Relaxed structures from a DFT study of HCOOH adsorbed on Ir(111)

They can include metastable forms and reference structures, such as a clean host or a free molecule. Learned potentials proposed many of the starting structures, and made any amorphous part.

A slab (CH2Ir96O2), relaxed in rev-vdW-DF2 with the first 64 atoms held:
101
Lattice="10.9144 0 0 -5.4572 9.4522 0 0 0 30" pbc="T T F"
Ir 1.364 0.788 6
Ir 4.093 0.788 6
Ir 6.822 0.788 6
Ir 9.55 0.788 6
Ir 0 3.151 6
Ir 2.729 3.151 6
Ir 5.457 3.151 6
Ir 8.186 3.151 6
Ir -1.364 5.514 6
Ir 1.364 5.514 6
Ir 4.093 5.514 6
Ir 6.822 5.514 6
Ir -2.729 7.877 6
Ir 0 7.877 6
Ir 2.729 7.877 6
Ir 5.457 7.877 6
Ir 0 0 8.228
Ir 2.729 0 8.228
Ir 5.457 0 8.228
Ir 8.186 0 8.228
Ir -1.364 2.363 8.228
Ir 1.364 2.363 8.228
Ir 4.093 2.363 8.228
Ir 6.822 2.363 8.228
Ir -2.729 4.726 8.228
Ir 0 4.726 8.228
Ir 2.729 4.726 8.228
Ir 5.457 4.726 8.228
Ir -4.093 7.089 8.228
Ir -1.364 7.089 8.228
Ir 1.364 7.089 8.228
Ir 4.093 7.089 8.228
Ir 0 1.575 10.456
Ir 2.729 1.575 10.456
Ir 5.457 1.575 10.456
Ir 8.186 1.575 10.456
Ir -1.364 3.938 10.456
Ir 1.364 3.938 10.456
Ir 4.093 3.938 10.456
Ir 6.822 3.938 10.456
Ir -2.729 6.301 10.456
Ir 0 6.301 10.456
Ir 2.729 6.301 10.456
Ir 5.457 6.301 10.456
Ir -4.093 8.665 10.456
Ir -1.364 8.665 10.456
Ir 1.364 8.665 10.456
Ir 4.093 8.665 10.456
Ir 1.364 0.788 12.684
Ir 4.093 0.788 12.684
Ir 6.822 0.788 12.684
Ir 9.55 0.788 12.684
Ir 0 3.151 12.684
Ir 2.729 3.151 12.684
Ir 5.457 3.151 12.684
Ir 8.186 3.151 12.684
Ir -1.364 5.514 12.684
Ir 1.364 5.514 12.684
Ir 4.093 5.514 12.684
Ir 6.822 5.514 12.684
Ir -2.729 7.877 12.684
Ir 0 7.877 12.684
Ir 2.729 7.877 12.684
Ir 5.457 7.877 12.684
Ir 8.192 -0.001 14.898
Ir -1.36 2.371 14.925
Ir 1.365 2.362 14.9
Ir 4.098 2.36 14.9
Ir 6.83 2.36 14.896
Ir -2.713 4.717 14.933
Ir -0.005 4.718 14.925
Ir 2.733 4.724 14.897
Ir 5.464 4.724 14.898
Ir -4.088 7.084 14.898
Ir -1.358 7.083 14.896
Ir 1.368 7.084 14.898
Ir 4.098 7.086 14.9
Ir -5.453 9.449 14.897
Ir -2.723 9.45 14.9
Ir 0.004 9.45 14.902
Ir 0.026 1.548 17.075
Ir 2.741 1.568 17.084
Ir 5.469 1.568 17.083
Ir 8.185 1.551 17.078
Ir 1.401 3.929 17.075
Ir 4.106 3.931 17.081
Ir 6.808 3.924 17.083
Ir -2.723 6.321 17.083
Ir 0.021 6.314 17.078
Ir 2.741 6.294 17.082
Ir 5.463 6.298 17.083
Ir -4.08 8.657 17.081
Ir -1.352 8.658 17.083
Ir 1.377 8.657 17.084
Ir 4.105 8.658 17.082
Ir -1.353 3.932 17.173
H 7.699 5.01 19.132
O -1.127 3.801 19.32
O 7.935 4.875 20.117
C -1.857 4.225 20.229
H -1.556 4.053 21.274

A slab (CH2Ir96O2), relaxed in rev-vdW-DF2 with the first 64 atoms held:
101
Lattice="10.9144 0 0 -5.4572 9.4522 0 0 0 30" pbc="T T F"
Ir 1.364 0.788 6
Ir 4.093 0.788 6
Ir 6.822 0.788 6
Ir 9.55 0.788 6
Ir 0 3.151 6
Ir 2.729 3.151 6
Ir 5.457 3.151 6
Ir 8.186 3.151 6
Ir -1.364 5.514 6
Ir 1.364 5.514 6
Ir 4.093 5.514 6
Ir 6.822 5.514 6
Ir -2.729 7.877 6
Ir 0 7.877 6
Ir 2.729 7.877 6
Ir 5.457 7.877 6
Ir 0 0 8.228
Ir 2.729 0 8.228
Ir 5.457 0 8.228
Ir 8.186 0 8.228
Ir -1.364 2.363 8.228
Ir 1.364 2.363 8.228
Ir 4.093 2.363 8.228
Ir 6.822 2.363 8.228
Ir -2.729 4.726 8.228
Ir 0 4.726 8.228
Ir 2.729 4.726 8.228
Ir 5.457 4.726 8.228
Ir -4.093 7.089 8.228
Ir -1.364 7.089 8.228
Ir 1.364 7.089 8.228
Ir 4.093 7.089 8.228
Ir 0 1.575 10.456
Ir 2.729 1.575 10.456
Ir 5.457 1.575 10.456
Ir 8.186 1.575 10.456
Ir -1.364 3.938 10.456
Ir 1.364 3.938 10.456
Ir 4.093 3.938 10.456
Ir 6.822 3.938 10.456
Ir -2.729 6.301 10.456
Ir 0 6.301 10.456
Ir 2.729 6.301 10.456
Ir 5.457 6.301 10.456
Ir -4.093 8.665 10.456
Ir -1.364 8.665 10.456
Ir 1.364 8.665 10.456
Ir 4.093 8.665 10.456
Ir 1.364 0.788 12.684
Ir 4.093 0.788 12.684
Ir 6.822 0.788 12.684
Ir 9.55 0.788 12.684
Ir 0 3.151 12.684
Ir 2.729 3.151 12.684
Ir 5.457 3.151 12.684
Ir 8.186 3.151 12.684
Ir -1.364 5.514 12.684
Ir 1.364 5.514 12.684
Ir 4.093 5.514 12.684
Ir 6.822 5.514 12.684
Ir -2.729 7.877 12.684
Ir 0 7.877 12.684
Ir 2.729 7.877 12.684
Ir 5.457 7.877 12.684
Ir 0.011 0.013 14.906
Ir 2.731 0.016 14.915
Ir 8.197 0.001 14.899
Ir 4.075 2.348 14.933
Ir -1.35 2.358 14.901
Ir 1.363 2.357 14.906
Ir 6.825 2.358 14.904
Ir 0.01 4.716 14.912
Ir 2.715 4.71 14.936
Ir 5.451 4.714 14.891
Ir 8.19 4.716 14.894
Ir -4.092 7.094 14.892
Ir -1.363 7.087 14.896
Ir 1.371 7.087 14.897
Ir 4.097 7.09 14.9
Ir 0.006 9.45 14.899
Ir 2.774 1.526 17.139
Ir 5.496 1.565 17.082
Ir 8.209 1.565 17.084
Ir -1.388 3.941 17.065
Ir 4.125 3.941 17.079
Ir 6.826 3.934 17.078
Ir 1.359 3.975 17.11
Ir -2.722 6.289 17.076
Ir 0.003 6.316 17.076
Ir 2.755 6.316 17.086
Ir 5.467 6.287 17.08
Ir -4.085 8.617 17.062
Ir -1.338 8.635 17.077
Ir 1.383 8.658 17.082
Ir 4.105 8.663 17.085
Ir 0.019 1.579 17.207
O 2.166 1.438 19.114
C 0.923 1.93 19.086
O 1.024 3.455 19.203
H 1.865 3.614 19.688
H 0.292 1.61 19.933

A slab (CH2Ir96O2), relaxed in rev-vdW-DF2 with the first 64 atoms held:
101
Lattice="10.9144 0 0 -5.4572 9.4522 0 0 0 30" pbc="T T F"
Ir 1.364 0.788 6
Ir 4.093 0.788 6
Ir 6.822 0.788 6
Ir 9.55 0.788 6
Ir 0 3.151 6
Ir 2.729 3.151 6
Ir 5.457 3.151 6
Ir 8.186 3.151 6
Ir -1.364 5.514 6
Ir 1.364 5.514 6
Ir 4.093 5.514 6
Ir 6.822 5.514 6
Ir -2.729 7.877 6
Ir 0 7.877 6
Ir 2.729 7.877 6
Ir 5.457 7.877 6
Ir 0 0 8.228
Ir 2.729 0 8.228
Ir 5.457 0 8.228
Ir 8.186 0 8.228
Ir -1.364 2.363 8.228
Ir 1.364 2.363 8.228
Ir 4.093 2.363 8.228
Ir 6.822 2.363 8.228
Ir -2.729 4.726 8.228
Ir 0 4.726 8.228
Ir 2.729 4.726 8.228
Ir 5.457 4.726 8.228
Ir -4.093 7.089 8.228
Ir -1.364 7.089 8.228
Ir 1.364 7.089 8.228
Ir 4.093 7.089 8.228
Ir 0 1.575 10.456
Ir 2.729 1.575 10.456
Ir 5.457 1.575 10.456
Ir 8.186 1.575 10.456
Ir -1.364 3.938 10.456
Ir 1.364 3.938 10.456
Ir 4.093 3.938 10.456
Ir 6.822 3.938 10.456
Ir -2.729 6.301 10.456
Ir 0 6.301 10.456
Ir 2.729 6.301 10.456
Ir 5.457 6.301 10.456
Ir -4.093 8.665 10.456
Ir -1.364 8.665 10.456
Ir 1.364 8.665 10.456
Ir 4.093 8.665 10.456
Ir 1.364 0.788 12.684
Ir 4.093 0.788 12.684
Ir 6.822 0.788 12.684
Ir 9.55 0.788 12.684
Ir 0 3.151 12.684
Ir 2.729 3.151 12.684
Ir 5.457 3.151 12.684
Ir 8.186 3.151 12.684
Ir -1.364 5.514 12.684
Ir 1.364 5.514 12.684
Ir 4.093 5.514 12.684
Ir 6.822 5.514 12.684
Ir -2.729 7.877 12.684
Ir 0 7.877 12.684
Ir 2.729 7.877 12.684
Ir 5.457 7.877 12.684
Ir -1.36 2.358 14.9
Ir 1.369 2.359 14.897
Ir 4.097 2.361 14.9
Ir 6.825 2.361 14.899
Ir -2.724 4.725 14.901
Ir 0.004 4.724 14.902
Ir 2.735 4.724 14.895
Ir 5.461 4.723 14.895
Ir -4.091 7.088 14.9
Ir -1.361 7.085 14.902
Ir 1.371 7.088 14.9
Ir 4.098 7.096 14.925
Ir 2.74 9.445 14.922
Ir 5.455 9.445 14.922
Ir -2.725 9.45 14.898
Ir 0.004 9.45 14.899
Ir 0.018 1.585 17.077
Ir 2.741 1.568 17.082
Ir 5.468 1.569 17.083
Ir 8.191 1.587 17.079
Ir -1.351 3.932 17.084
Ir 1.378 3.931 17.084
Ir 4.105 3.931 17.083
Ir 6.834 3.931 17.083
Ir -2.716 6.294 17.086
Ir 0.012 6.293 17.084
Ir 2.727 6.28 17.079
Ir 5.484 6.276 17.079
Ir -4.059 8.655 17.08
Ir -1.351 8.658 17.083
Ir 1.357 8.654 17.081
Ir 4.106 8.656 17.149
O 4.103 8.762 19.366
H 4.381 6.763 19.795
C 4.246 7.806 20.126
O 4.252 7.948 21.442
H 4.129 8.901 21.651

A slab (CH2Ir96O2), relaxed in rev-vdW-DF2 with the first 64 atoms held:
101
Lattice="10.9144 0 0 -5.4572 9.4522 0 0 0 30" pbc="T T F"
Ir 1.364 0.788 6
Ir 4.093 0.788 6
Ir 6.822 0.788 6
Ir 9.55 0.788 6
Ir 0 3.151 6
Ir 2.729 3.151 6
Ir 5.457 3.151 6
Ir 8.186 3.151 6
Ir -1.364 5.514 6
Ir 1.364 5.514 6
Ir 4.093 5.514 6
Ir 6.822 5.514 6
Ir -2.729 7.877 6
Ir 0 7.877 6
Ir 2.729 7.877 6
Ir 5.457 7.877 6
Ir 0 0 8.228
Ir 2.729 0 8.228
Ir 5.457 0 8.228
Ir 8.186 0 8.228
Ir -1.364 2.363 8.228
Ir 1.364 2.363 8.228
Ir 4.093 2.363 8.228
Ir 6.822 2.363 8.228
Ir -2.729 4.726 8.228
Ir 0 4.726 8.228
Ir 2.729 4.726 8.228
Ir 5.457 4.726 8.228
Ir -4.093 7.089 8.228
Ir -1.364 7.089 8.228
Ir 1.364 7.089 8.228
Ir 4.093 7.089 8.228
Ir 0 1.575 10.456
Ir 2.729 1.575 10.456
Ir 5.457 1.575 10.456
Ir 8.186 1.575 10.456
Ir -1.364 3.938 10.456
Ir 1.364 3.938 10.456
Ir 4.093 3.938 10.456
Ir 6.822 3.938 10.456
Ir -2.729 6.301 10.456
Ir 0 6.301 10.456
Ir 2.729 6.301 10.456
Ir 5.457 6.301 10.456
Ir -4.093 8.665 10.456
Ir -1.364 8.665 10.456
Ir 1.364 8.665 10.456
Ir 4.093 8.665 10.456
Ir 1.364 0.788 12.684
Ir 4.093 0.788 12.684
Ir 6.822 0.788 12.684
Ir 9.55 0.788 12.684
Ir 0 3.151 12.684
Ir 2.729 3.151 12.684
Ir 5.457 3.151 12.684
Ir 8.186 3.151 12.684
Ir -1.364 5.514 12.684
Ir 1.364 5.514 12.684
Ir 4.093 5.514 12.684
Ir 6.822 5.514 12.684
Ir -2.729 7.877 12.684
Ir 0 7.877 12.684
Ir 2.729 7.877 12.684
Ir 5.457 7.877 12.684
Ir -1.36 2.361 14.902
Ir 1.371 2.361 14.895
Ir 4.096 2.36 14.896
Ir 6.826 2.362 14.901
Ir -2.725 4.722 14.902
Ir 0.006 4.725 14.9
Ir 2.733 4.733 14.925
Ir 5.459 4.726 14.901
Ir -4.089 7.087 14.898
Ir -1.36 7.087 14.899
Ir 1.375 7.082 14.922
Ir 4.09 7.082 14.922
Ir -5.452 9.448 14.897
Ir 0.003 9.45 14.899
Ir 2.733 9.447 14.9
Ir -2.725 9.45 14.9
Ir 0.014 1.568 17.084
Ir 2.741 1.569 17.083
Ir 5.469 1.568 17.083
Ir 8.199 1.569 17.084
Ir -1.352 3.93 17.084
Ir 1.362 3.917 17.078
Ir 4.12 3.913 17.079
Ir 6.834 3.931 17.086
Ir -2.716 6.295 17.083
Ir -0.007 6.291 17.081
Ir 2.741 6.293 17.149
Ir 5.49 6.292 17.08
Ir -4.08 8.658 17.082
Ir -1.353 8.658 17.083
Ir 1.37 8.676 17.079
Ir 4.111 8.675 17.077
O 2.739 6.4 19.366
H 2.922 4.39 19.795
C 2.833 5.437 20.126
O 2.837 5.579 21.442
H 2.755 6.536 21.651

A slab (CH2Ir96O2), relaxed in rev-vdW-DF2 with the first 64 atoms held:
101
Lattice="10.9144 0 0 -5.4572 9.4522 0 0 0 30" pbc="T T F"
Ir 1.364 0.788 6
Ir 4.093 0.788 6
Ir 6.822 0.788 6
Ir 9.55 0.788 6
Ir 0 3.151 6
Ir 2.729 3.151 6
Ir 5.457 3.151 6
Ir 8.186 3.151 6
Ir -1.364 5.514 6
Ir 1.364 5.514 6
Ir 4.093 5.514 6
Ir 6.822 5.514 6
Ir -2.729 7.877 6
Ir 0 7.877 6
Ir 2.729 7.877 6
Ir 5.457 7.877 6
Ir 0 0 8.228
Ir 2.729 0 8.228
Ir 5.457 0 8.228
Ir 8.186 0 8.228
Ir -1.364 2.363 8.228
Ir 1.364 2.363 8.228
Ir 4.093 2.363 8.228
Ir 6.822 2.363 8.228
Ir -2.729 4.726 8.228
Ir 0 4.726 8.228
Ir 2.729 4.726 8.228
Ir 5.457 4.726 8.228
Ir -4.093 7.089 8.228
Ir -1.364 7.089 8.228
Ir 1.364 7.089 8.228
Ir 4.093 7.089 8.228
Ir 0 1.575 10.456
Ir 2.729 1.575 10.456
Ir 5.457 1.575 10.456
Ir 8.186 1.575 10.456
Ir -1.364 3.938 10.456
Ir 1.364 3.938 10.456
Ir 4.093 3.938 10.456
Ir 6.822 3.938 10.456
Ir -2.729 6.301 10.456
Ir 0 6.301 10.456
Ir 2.729 6.301 10.456
Ir 5.457 6.301 10.456
Ir -4.093 8.665 10.456
Ir -1.364 8.665 10.456
Ir 1.364 8.665 10.456
Ir 4.093 8.665 10.456
Ir 1.364 0.788 12.684
Ir 4.093 0.788 12.684
Ir 6.822 0.788 12.684
Ir 9.55 0.788 12.684
Ir 0 3.151 12.684
Ir 2.729 3.151 12.684
Ir 5.457 3.151 12.684
Ir 8.186 3.151 12.684
Ir -1.364 5.514 12.684
Ir 1.364 5.514 12.684
Ir 4.093 5.514 12.684
Ir 6.822 5.514 12.684
Ir -2.729 7.877 12.684
Ir 0 7.877 12.684
Ir 2.729 7.877 12.684
Ir 5.457 7.877 12.684
Ir 2.73 -0.001 14.895
Ir -1.358 2.36 14.889
Ir 1.364 2.363 14.896
Ir 4.098 2.365 14.897
Ir 6.83 2.365 14.896
Ir -2.712 4.718 14.916
Ir -0.006 4.717 14.912
Ir 2.729 4.726 14.901
Ir 5.465 4.727 14.901
Ir -4.065 7.072 14.945
Ir -1.36 7.083 14.891
Ir 1.343 7.067 14.942
Ir 4.095 7.086 14.905
Ir -5.455 9.448 14.897
Ir 2.735 9.45 14.893
Ir 0.006 9.45 14.897
Ir 0.009 1.572 17.077
Ir 2.735 1.58 17.079
Ir 5.474 1.578 17.081
Ir 8.195 1.574 17.079
Ir 1.404 3.923 17.078
Ir 4.105 3.939 17.086
Ir 6.804 3.923 17.078
Ir -2.717 6.333 17.136
Ir 0.008 6.337 17.137
Ir 2.745 6.298 17.087
Ir 5.464 6.296 17.086
Ir -4.094 8.683 17.081
Ir -1.357 8.716 17.064
Ir 1.386 8.678 17.081
Ir 4.101 8.666 17.08
Ir -1.355 3.899 17.166
O -1.385 6.087 18.818
C -1.38 4.698 19.129
H 0.507 4.57 19.508
H -2.321 4.432 19.636
O -0.345 4.344 19.95
